Relaxed structures: amorphous Si43.5Al40.5Sr16 oxide

A learned potential made each cell by melting and quenching, and set its density. DFT then relaxed only the atoms.

A cell of the glass (Al12O49Si13Sr5), relaxed in r2SCAN:
79
Lattice="10.3529 0 0 0 10.3529 0 0 0 10.3529" pbc="T T T"
O 6.028 0.376 0.016
O 2.897 5.767 0.082
Si 3.851 7.123 0.235
O 1.06 3.468 0.252
Si 9.533 10.127 0.288
Al 10.076 4.41 0.912
O 2.882 8.243 0.88
Si 2.05 2.435 1.032
O 0.394 9.547 1.28
O 8.247 9.986 1.343
O 3.447 3.294 1.372
O 8.478 4.068 1.433
O 4.843 6.355 1.387
Si 6.616 10.208 1.41
Al 3.555 5.018 1.588
O 6.016 8.772 1.753
Al 1.719 8.703 2.113
O 1.478 1.995 2.497
O 6.329 0.888 2.649
O 0.506 4.507 2.632
O 0.809 7.228 2.597
Al 5.669 7.365 2.662
Si 8.14 3.852 2.975
O 2.812 5.477 3.045
O 6.553 3.939 3.271
Si 1.267 5.833 3.325
O 8.979 2.545 3.497
O 7.094 6.888 3.504
Sr 8.944 8.79 3.458
O 2.451 9.393 3.545
Al 0.317 2.856 3.56
O 4.495 7.708 3.861
O 8.774 5.045 3.959
Sr 3.413 2.237 4.133
Si 6.237 0.681 4.292
O 4.692 0.021 4.435
Si 3.783 9.008 4.391
Si 7.906 6.166 4.721
O 7.416 10.13 4.849
Al 6.051 3.844 4.918
O 0.966 5.862 4.873
O 5.894 2.105 5.037
O 1.069 2.515 5.137
O 4.431 4.501 5.233
O 8.64 7.333 5.506
O 6.994 5.168 5.772
O 0.92 0.025 6.021
O 3.415 8.736 5.988
Si 0.813 1.588 6.492
Si 4.231 5.46 6.54
Al 1.024 6.133 6.547
O 5.141 6.888 6.737
Al 1.866 9.146 6.753
O 2.705 5.597 7.002
O 0.93 7.771 7.122
Sr 8.334 9.316 7.104
O 9.765 1.748 7.225
Al 6.49 5.761 7.428
O 2.079 1.845 7.524
O 0.022 5.255 7.641
O 5.105 4.677 7.726
Al 4.433 8.434 7.663
O 5.789 9.536 7.886
O 2.819 9.491 8.239
O 7.351 1.178 8.272
O 7.886 6.171 8.309
O 4.579 1.446 8.513
Si 5.934 0.589 8.748
Al 2.96 0.825 8.728
Al 8.846 2.017 8.699
Si 9.152 5.199 8.704
Sr 2.908 3.875 8.811
O 8.623 3.711 8.91
O 4.454 7.516 9.188
O 9.426 9.148 9.368
Sr 0.875 7.643 9.586
O 9.579 1.295 10.133
O 9.85 5.722 10.115
O 2.457 1.294 10.329

A cell of the glass (Al12O49Si13Sr5), relaxed in r2SCAN:
79
Lattice="10.3529 0 0 0 10.3529 0 0 0 10.3529" pbc="T T T"
O 5.441 2.627 0.009
O 7.993 3.254 0.541
Sr 9.005 9.379 0.521
O 1.315 9.965 0.557
O 7.134 0.649 0.685
Sr 4.598 0.181 0.755
O 0.135 2.417 0.79
Si 9.564 3.739 0.856
O 3.329 4.824 0.921
O 2.798 7.571 0.92
Al 1.188 1.152 1.419
Si 6.246 7.732 1.476
Si 3.518 6.254 1.605
O 5.135 6.587 1.741
O 7.771 7.32 1.733
O 2.777 1.661 2.04
O 9.636 4.328 2.426
O 5.872 9.04 2.475
O 0.407 0.327 2.839
O 2.911 6.193 3.122
O 8.281 9.634 3.502
Si 2.725 2.282 3.587
O 1.281 3.065 3.653
Sr 8.963 6.579 3.672
Si 10.088 3.483 3.814
Si 6.67 9.695 3.771
O 2.22 8.612 3.864
Al 9.406 0.528 4.017
O 6.263 0.904 3.952
O 9.139 2.208 3.96
O 3.905 3.225 4.081
Al 1.498 10.115 4.15
Si 2.755 7.188 4.377
O 2.675 0.951 4.553
O 6.809 3.303 4.96
O 9.853 4.546 5.033
O 7.031 6.264 5.053
O 6.279 8.954 5.135
Si 6.476 1.789 5.321
O 4.104 7.337 5.253
O 0.117 10.266 5.316
O 1.553 6.631 5.367
Al 5.809 7.371 5.627
Al 4.229 3.323 5.797
Al 6.886 4.736 5.904
O 7.677 1.062 6.194
O 5.118 1.803 6.227
O 5.117 4.8 6.372
O 2.776 3.328 6.695
Al 9.828 4.527 6.832
Si 1.489 7.029 6.959
O 1.273 8.635 7.095
Sr 3.785 10.071 7.081
Al 0.425 10.206 7.086
O 8.105 4.672 7.179
O 1.661 1.029 7.534
O 0.159 6.16 7.534
O 5.724 7.206 7.485
O 0.387 3.347 7.707
Al 4.412 5.873 7.651
O 2.817 6.534 7.694
Si 7.796 0.6 7.762
Si 1.859 2.657 7.836
O 9.295 0.022 8.023
O 6.728 9.768 8.084
O 7.445 1.888 8.724
Al 6.746 8.129 8.682
O 4.814 4.967 9.049
O 8.295 7.306 9.053
O 2.704 2.807 9.243
Al 9.915 6.559 9.229
O 3.205 9.252 9.326
Sr 7.149 5.022 9.393
O 0.657 7.793 9.803
Al 3.974 3.771 10.015
O 9.707 5.046 10.205
Si 2.034 8.622 10.239
Si 6.989 2.049 10.313
O 6.053 8.277 10.304

A cell of the glass (Al12O49Si13Sr5), relaxed in r2SCAN:
79
Lattice="10.3529 0 0 0 10.3529 0 0 0 10.3529" pbc="T T T"
O 6.488 2.638 0.239
Sr 3.279 7.527 0.365
Sr 7.921 9.455 1.061
O 9.387 3.198 1.344
O 4.253 3.448 1.301
Sr 1.867 2.705 1.411
O 5.306 0.807 1.466
Si 5.52 2.403 1.529
O 2.355 5.236 2.391
Al 4.018 4.681 2.561
O 4.899 6.215 2.596
O 5.995 8.813 2.587
O 3.591 8.582 2.68
Al 4.487 10.213 2.689
O 3.083 1.042 2.842
O 8.486 1.133 2.801
Si 9.166 2.599 2.829
O 6.168 2.836 2.953
O 9.153 8.837 3.102
O 0.52 6.901 3.155
Si 4.964 7.725 3.174
O 0.341 2.304 3.455
O 8.269 6.333 3.629
Si 1.676 5.883 3.739
O 8.57 3.693 3.825
Si 9.468 7.417 3.817
O 3.914 3.594 3.967
Al 8.691 10.257 4.053
Al 3.62 1.707 4.441
O 4.679 0.133 4.506
Al 5.602 3.444 4.511
Si 8.05 5.027 4.591
O 2.67 6.832 4.612
Sr 1.839 9.227 4.583
O 1.104 4.741 4.678
O 5.155 7.826 4.849
Si 0.577 1.758 5.031
O 6.533 4.78 5.013
O 10.096 0.343 5.06
O 7.43 9.963 5.143
O 2.117 1.393 5.292
O 9.772 7.737 5.359
Al 5.807 9.473 5.477
O 4.944 2.337 5.757
O 9.025 5.223 5.872
Al 3.788 7.217 5.92
Al 0.219 4.406 6.109
O 0.017 2.705 6.187
O 3.264 8.737 6.619
O 4.114 5.909 6.915
Al 9.684 6.807 6.906
O 6.132 9.248 7.241
Sr 8.729 9.712 7.311
Si 4.784 2.241 7.391
O 0.58 5.521 7.431
O 0.253 8.217 7.614
O 8.194 6.957 7.743
O 3.908 0.964 7.764
O 6.345 2.229 7.899
O 4.135 3.559 8.035
Al 3.334 9.698 8.1
Si 4.279 5.159 8.318
Si 6.078 9.207 8.858
O 5.642 5.627 9.029
Al 1.204 5.522 9.091
Al 7.269 6.328 9.058
Si 0.583 8.535 9.172
O 2.003 9.364 9.203
O 6.987 0.246 9.339
Si 7.09 1.922 9.291
O 8.623 2.501 9.276
O 2.971 5.493 9.27
O 4.541 9.152 9.304
O 6.84 8.028 9.671
O 0.428 4.107 9.832
O 9.729 9.375 9.793
O 0.928 7.08 9.887
O 8.281 5.118 9.953
Si 9.197 3.82 10.15

A cell of the glass (Al12O49Si13Sr5), relaxed in r2SCAN:
79
Lattice="10.3529 0 0 0 10.3529 0 0 0 10.3529" pbc="T T T"
O 3.464 2.366 0.003
Al 8.382 8.81 0.082
O 9.136 7.276 0.217
Si 8.922 5.705 0.354
O 5.971 1.063 0.541
O 0.208 1.498 0.575
Si 6.222 9.838 0.737
O 10.177 4.91 1.127
Al 6.027 4.76 1.213
O 4.726 5.998 1.303
O 4.85 9.15 1.323
O 7.637 5.526 1.356
O 2.396 10.104 1.376
O 7.576 9.527 1.613
Al 0.861 0.473 1.852
O 2.211 5.205 1.986
Sr 3.911 2.009 2.209
Si 3.45 9.225 2.194
Si 3.537 6.123 2.412
O 3.008 7.679 2.366
Si 0.657 5.229 2.519
O 5.654 3.813 2.62
O 10.309 9.623 2.744
O 1.32 1.73 3.041
O 0.07 6.6 3.083
O 3.756 10.081 3.527
O 0.457 4.093 3.671
Sr 8.182 0.003 3.806
O 5.967 1.392 3.811
Sr 7.792 6.211 3.815
Al 0.145 8.217 3.774
O 3.942 5.653 3.866
Al 6.17 3.129 4.087
Si 0.657 2.562 4.247
Al 5.096 0.066 4.546
O 7.703 3.892 4.544
O 8.919 8.179 4.646
O 9.472 2.06 4.72
O 6.011 8.958 4.744
O 1.389 8.343 4.976
O 5.137 3.569 5.53
Al 4.468 5.296 5.471
O 1.474 2.398 5.601
O 5.839 6.441 5.639
Si 8.432 2.954 5.667
O 4.712 0.708 6.146
Si 5.912 8.01 6.096
O 7.266 1.986 6.219
Al 8.834 8.036 6.432
Si 1.234 8.738 6.518
Al 5.564 2.202 6.647
O 3.206 5.479 6.593
O 9.148 3.771 6.839
O 9.098 6.353 6.765
O 2.13 10.129 6.807
O 7.223 8.335 6.946
O 10.09 9.107 6.926
O 4.591 8.391 6.988
Al 1.543 1.525 7.098
Al 3.859 9.945 7.234
O 1.857 7.597 7.497
Si 9.563 5.124 7.649
Si 2.229 6.012 7.734
O 2.968 2.206 7.835
O 0.84 5.085 7.77
O 0.323 1.604 8.325
O 5.456 2.088 8.41
O 3.958 0.017 8.916
Si 3.926 1.655 9.022
O 8.992 5.048 9.192
O 2.839 5.844 9.197
O 8.325 1.935 9.495
Si 9.713 1.113 9.562
Sr 4.478 7.569 9.565
O 9.444 9.887 9.657
Al 6.679 2.293 9.785
O 6.656 8.898 9.823
Sr 1.536 3.725 9.862
O 6.203 3.876 10.152

A cell of the glass (Al12O48Si13Sr4), relaxed in r2SCAN:
77
Lattice="10.232 0 0 0 10.232 0 0 0 10.232" pbc="T T T"
Al 9.119 1.258 0.1
Si 4.675 4.64 0.111
O 7.702 7.756 0.076
O 0.594 1.38 0.405
O 3.159 5.001 0.502
O 3.84 7.701 0.611
O 8.466 2.76 0.66
O 2.026 9.483 0.675
Al 2.112 7.716 0.782
Si 8.898 4.311 0.897
O 0.299 4.512 0.896
O 8.124 0.086 1.28
O 5.447 4.107 1.389
Si 7.966 8.625 1.441
Sr 4.535 9.889 1.417
O 9.332 8.156 2.142
O 5.878 1.683 2.3
O 8.323 4.899 2.276
O 1.517 7.048 2.3
O 6.612 8.414 2.352
Si 5.242 3.155 2.691
Al 7.505 1.169 2.826
Sr 1.704 4.451 2.959
Si 0.286 7.666 3.143
O 3.756 3.099 3.305
O 8.33 2.429 3.688
Al 7.885 4.163 3.78
O 6.14 3.849 3.852
O 4.708 9.252 3.936
O 0.904 8.902 3.985
Si 6.333 8.881 3.963
O 7.272 10.175 4.038
O 0.307 1.149 4.212
O 10.021 6.673 4.254
O 9.985 4.036 4.547
Si 0.66 10.083 5.012
Al 9.647 2.38 5.05
O 6.656 7.783 5.064
O 7.845 5.264 5.317
Al 9.593 5.499 5.399
Al 3.713 9.171 5.406
O 2.188 0 5.73
Sr 4.673 3.37 5.688
O 3.107 7.552 5.678
O 2.77 4.924 6.144
Al 6.785 6.433 6.145
O 5.164 5.762 6.235
O 9.887 9.796 6.333
O 8.583 1.852 6.356
O 1.01 2.57 6.382
Si 3.647 6.264 6.508
O 4.691 9.817 6.655
O 0.226 5.603 6.869
Al 1.336 4.224 7.03
Al 1.983 1.275 7.066
Si 8.658 0.484 7.168
O 7.256 9.881 7.18
O 3.505 2.045 7.434
Sr 0.995 7.837 7.654
O 7.339 6.66 7.83
Si 5.772 9.895 7.829
O 3.482 6.751 8.055
O 1.658 0.199 8.422
O 9.024 0.612 8.727
O 5.551 1.061 8.702
O 1.66 3.991 8.669
Si 4.243 2.016 8.87
O 5.486 8.734 8.91
O 4.763 3.523 9.161
Al 4.518 7.369 9.315
Si 7.321 6.409 9.416
O 5.641 5.963 9.749
O 1.261 6.829 9.777
O 8.24 5.191 9.886
Si 1.801 0.571 10.008
Al 1.514 5.076 9.954
O 3.288 1.398 10.07

A cell of the glass (Al12O49Si13Sr5), relaxed in r2SCAN:
79
Lattice="10.3529 0 0 0 10.3529 0 0 0 10.3529" pbc="T T T"
Si 5.378 5.714 0.01
Al 4.722 10.094 0.069
Si 2.927 7.549 0.164
O 5.661 4.198 0.284
O 0.922 2.147 0.431
O 9.123 5.727 0.408
O 3.935 6.274 0.637
O 8.482 8.291 0.608
Al 10.064 0.798 0.808
O 3.761 8.816 0.791
O 6.513 6.636 0.858
O 1.51 7.104 0.878
Al 2.338 1.252 1.082
Si 8.117 6.78 1.106
O 5.885 10.289 1.343
O 8.405 1.216 1.367
O 1.114 0.087 1.804
O 3.524 1.949 2.11
Si 7.033 0.733 2.168
Sr 2.475 5.275 2.384
O 8.271 6.648 2.716
O 6.218 2.018 2.75
Sr 5.503 8.259 2.789
Si 4.667 2.384 3.228
O 7.395 9.932 3.279
O 4.583 3.994 3.426
O 2.201 8.24 3.426
Al 1.024 9.509 3.377
O 0.324 5.557 3.707
O 9.911 8.226 3.781
O 9.945 0.394 3.94
Si 9.444 6.602 3.876
O 4.081 6.634 4.05
Al 8.737 9.524 4.283
O 4.341 1.628 4.612
O 0.731 2.793 4.553
Si 3.144 7.852 4.701
O 1.782 0.263 4.808
Al 4.285 5.007 4.837
O 4.147 9.154 4.835
Si 0.467 1.303 5.026
Al 0.917 4.465 5.078
O 2.605 4.702 5.181
O 8.612 6.109 5.178
Al 3.533 0.343 5.405
O 8.495 9.068 5.884
O 8.56 3.456 6.075
O 2.376 7.528 6.051
O 5.135 5.17 6.302
Si 8.869 5.011 6.417
O 10.167 1.139 6.493
O 0.159 5.054 6.559
O 6.343 7.691 6.662
O 6.381 10.349 6.653
Si 7.254 8.959 6.899
O 3.073 0.477 7.156
Al 9.008 2.257 7.275
Al 6.232 6.08 7.296
Sr 1.264 9.04 7.518
O 7.869 5.451 7.613
Sr 2.906 5.579 7.623
Si 6.171 0.94 7.96
O 4.94 2.039 7.976
O 7.542 1.757 8.173
Si 3.423 1.566 8.322
O 2.401 2.797 8.392
O 7.958 8.961 8.384
O 9.77 2.954 8.674
O 5.349 6.141 8.82
O 10.13 7.618 9.014
O 2.678 7.679 8.959
O 5.715 10.238 9.074
Al 0.968 3.247 9.315
Si 9.082 8.764 9.504
O 1.259 4.918 9.664
O 9.917 10.131 9.753
O 3.327 0.857 9.902
Sr 7.793 3.454 10.047
Al 0.35 6.329 10.085
